Relaxed point defects in GaSiZn2Ir4 (R-3m)

Each is one defect in a periodic cell, named by the atoms that it adds and removes. Nearby atoms may have rearranged, and its site needn't be the most stable one. Unless it was free, the lattice is the bulk crystal's, which may come from another functional.

One interstitial H atom (Ga4HIr16Si4Zn8), relaxed in r2SCAN with the lattice free:
33
Lattice="-4.2411 7.3459 0 4.2367 -22.0402 -0.0431 0.0275 -24.4703 6.8402" pbc="T T T"
Ir 0.021 -12.24 0.92
Ir 0.019 -4.884 0.915
Ir -2.092 -1.228 0.915
Ir 2.21 -15.873 0.994
Zn 2.127 -20.818 1.622
Zn 0.004 -17.147 1.642
Zn 0.043 -9.799 1.662
Zn -2.095 -6.095 1.662
Ir 2.137 -25.71 2.594
Ir 0.03 -22.029 2.606
Ir 0.019 -14.691 2.601
Ir -2.103 -11.016 2.601
Si 2.135 -30.608 3.405
Si 2.128 -23.252 3.397
Si 0.02 -19.6 3.397
Si 0.013 -12.244 3.39
Ir 2.13 -28.161 4.194
Ir 0.011 -24.491 4.194
Ir 0.012 -17.142 4.2
Ir -2.122 -13.477 4.189
Zn 2.105 -33.053 5.132
Zn 0.003 -29.411 5.132
Zn 0.022 -22.034 5.173
Zn -2.097 -18.359 5.152
Ir -0.062 -26.979 5.8
Ir 2.129 -37.968 5.88
Ir -0.001 -34.278 5.88
Ir -2.114 -23.266 5.874
Ga 2.133 -35.507 6.817
Ga 0.043 -31.816 6.817
Ga -0.009 -24.41 6.839
Ga -2.052 -20.872 6.839
H -3.151 -18.968 6.839
